Relaxed structures from a DFT study of C on O's site next to Zr on Si's site in SiO2 (P3221)

They can include metastable forms, forms that only their symmetry keeps from distorting, and reference structures, such as a clean host or a free molecule. Many lattices were held, and may come from another functional. Learned potentials proposed many of the starting structures, and made any amorphous part.

A supercell with the defect (1 C, 95 O, 47 Si and 1 Zr atoms, charge +2), relaxed in r2SCAN:
144
Lattice="-12.2981 4.2602 0 -2.4596 -12.7805 0 7.3788 4.2602 10.8321" pbc="T T T"
Si -8.613 2.187 0.011
Si -3.427 -6.179 0.268
O -4.639 -10.311 0.609
O -11.972 -6.133 0.623
O -7.05 -6.01 0.62
O -12.025 2.827 0.552
O -9.55 -1.669 0.696
O -4.706 -1.654 0.671
O -7.174 2.451 0.683
O -9.495 -6.867 1.133
O -11.95 -2.641 1.078
O -2.172 -2.317 1.134
O -9.692 1.679 1.118
O -4.652 1.757 1.111
O -2.168 -11.011 1.171
O -4.566 -6.747 1.25
O -7.108 -2.536 1.179
O -2.097 -5.834 1.305
Si -11.143 2.063 1.696
Si -3.638 -10.797 1.781
Si -10.968 -6.676 1.766
Si -6.059 -6.462 1.807
Si -8.56 -2.265 1.833
Si -3.672 -2.017 1.791
Si -6.096 1.979 1.789
Si -0.909 -6.811 2.038
O 0.216 -3.483 2.073
O -11.553 -8.049 2.382
O -9.146 -3.653 2.403
O -6.595 0.57 2.396
O -1.582 -8.191 2.457
O -6.611 -7.781 2.528
O -3.881 -3.508 2.514
O -1.679 0.6 2.452
Zr -1.576 -3.791 2.777
O -5.927 -5.225 2.859
O -3.625 -9.701 2.981
O -10.862 -5.586 2.958
O 1.311 -1.254 2.995
O -8.439 -1.201 3.043
O -3.544 -1.041 3.041
O -5.95 3.087 2.955
C -0.471 -5.618 3.462
Si -2.608 -8.66 3.649
Si -7.543 -8.516 3.628
Si -9.931 -4.434 3.571
Si -4.983 -4.186 3.614
Si -7.507 0.002 3.598
Si -10.034 4.181 3.581
Si -2.609 0.13 3.686
O -3.397 -7.359 4.189
O 1.322 1.084 4.192
O -8.444 1.154 4.216
O -3.598 1.266 4.226
O -8.577 -7.476 4.294
O -5.86 -3.041 4.293
O 0.314 -5.438 4.448
O -10.934 -3.437 4.352
O -1.31 -2.88 4.403
O -3.949 -4.89 4.641
O -8.895 -4.941 4.687
O -6.513 -0.538 4.75
O -9.099 3.627 4.773
O -4.103 3.737 4.804
O -1.727 -9.246 4.857
O -1.709 -0.409 4.918
Si 1.241 -6.53 5.418
Si -8.501 -6.32 5.416
Si -3.539 -6.284 5.388
Si 1.292 2.126 5.429
Si -8.532 2.256 5.396
Si -3.606 2.344 5.437
Si -6.057 -1.907 5.451
Si -1.191 -1.782 5.608
O -7.005 -6.131 5.977
O -9.696 -1.623 5.975
O 2.772 2.322 6.031
O -2.115 2.476 6.034
O -2.105 -6.001 6.06
O -7.085 2.532 6.055
O -4.645 -1.694 6.183
O 0.301 -1.627 6.198
O -4.567 -6.774 6.517
O 2.757 -2.55 6.535
O -7.197 -2.363 6.5
O 0.268 -6.857 6.635
O 0.313 1.626 6.613
O -4.599 1.865 6.613
O -7.02 6.101 6.647
O -2.162 -2.325 6.768
Si -6.03 -6.577 7.179
Si -8.633 -2.057 7.168
Si -1.161 1.904 7.21
Si 3.786 1.992 7.24
Si -6.072 2.078 7.228
Si -1.185 -6.541 7.282
Si 1.358 -2.251 7.271
Si -3.657 -2.207 7.354
O 3.125 -7.708 7.786
O 0.776 -3.653 7.826
O -1.706 0.513 7.83
O -1.778 -7.912 7.861
O -4.144 -3.647 7.887
O -6.547 0.682 7.875
O -4.078 4.843 7.881
O 3.392 0.628 8.007
O -6.005 -5.437 8.315
O 3.774 -5.18 8.33
O 3.745 3.227 8.288
O -1.072 -5.416 8.425
O -1.121 3.018 8.384
O -6.052 3.203 8.399
O 1.628 -1.254 8.524
O -3.652 -1.132 8.558
Si 2.188 -8.38 8.916
Si -5.091 -4.313 9.018
Si -0.155 -4.223 9.02
Si -0.233 4.201 9.014
Si -5.073 4.311 9.037
Si -2.622 0.001 9.064
Si -7.438 0.058 9.06
Si 2.489 -0.047 9.161
O 1.253 -7.257 9.58
O -1.083 -3.041 9.596
O -3.47 1.259 9.603
O -6.068 -3.22 9.677
O -1.171 5.32 9.685
O -5.97 5.51 9.675
O 1.463 1.045 9.765
O 4.225 -2.999 9.949
O -6.518 -0.719 10.117
O 0.73 3.579 10.149
O 5.575 3.774 10.093
O -4.171 -4.947 10.18
O 0.768 -4.777 10.233
O -1.699 -0.581 10.26
O -4.22 3.677 10.259
O 3.469 -0.546 10.386
Si 6.235 2.468 10.718
Si 1.262 -6.202 10.807
Si -6.06 -2.084 10.822
Si -1.145 -1.993 10.824
Si 1.24 2.227 10.828
Si -3.58 2.307 10.807
